Relaxed point defects in Ba2ZrO4 (I4/mmm)

Each is one defect in a periodic cell, named by the atoms that it adds and removes. Nearby atoms may have rearranged, and its site needn't be the most stable one. Unless it was free, the lattice is the bulk crystal's, which may come from another functional.

One O vacancy (Ba18O35Zr9), relaxed in r2SCAN+rVV10:
62
Lattice="-6.2712 -6.2712 -6.7145 -6.2712 6.2712 -6.7145 6.2712 6.2712 -6.7145" pbc="T T T"
O -4.149 4.149 -15.527
Ba -6.271 2.098 -15.406
Ba -2.107 2.107 -15.405
Ba -2.098 6.271 -15.406
O -10.465 0 -13.384
Zr -8.361 0 -13.419
Zr -4.181 0 -13.419
O -2.077 0 -13.384
O -8.359 2.089 -13.411
O -4.183 2.089 -13.411
O 0 2.077 -13.384
O -6.271 4.181 -13.441
Zr -4.178 4.178 -13.417
O -2.089 4.183 -13.411
Zr 0 4.181 -13.419
O -4.181 6.271 -13.441
O -2.089 8.359 -13.411
Zr 0 8.361 -13.419
O 0 10.465 -13.384
Ba -6.271 2.085 -11.438
Ba -2.121 2.121 -11.444
Ba -2.085 6.271 -11.438
O -8.316 0 -11.306
O -4.226 0 -11.306
O -4.203 4.203 -11.302
O 0 4.226 -11.306
O 0 8.316 -11.306
O -6.271 -2.124 -8.82
O -2.122 -2.122 -8.813
O -6.271 2.124 -8.82
O -2.122 2.122 -8.813
O 2.122 2.122 -8.813
O -2.124 6.271 -8.82
O 2.124 6.271 -8.82
Ba -4.164 -4.164 -8.691
Ba -4.173 0 -8.691
Ba -4.164 4.164 -8.691
Ba 0 4.173 -8.691
Ba 4.164 4.164 -8.691
Ba 0 0 -8.607
O -4.182 -2.088 -6.696
Zr -2.093 -2.093 -6.703
O -6.271 0 -6.746
O -2.09 0 -6.726
O -4.182 2.088 -6.696
Zr -2.093 2.093 -6.703
O 0 2.09 -6.726
Zr 2.093 2.093 -6.703
O -2.088 4.182 -6.696
O 2.088 4.182 -6.696
O 0 6.271 -6.746
Ba -4.151 -4.151 -4.729
Ba -4.186 0 -4.724
Ba 0 0 -4.736
Ba -4.151 4.151 -4.729
Ba 0 4.186 -4.724
Ba 4.151 4.151 -4.729
O -2.068 -2.068 -4.588
O -2.068 2.068 -4.588
O 2.068 2.068 -4.588
O 0 0 -2.121
Zr 0 0 -0.072
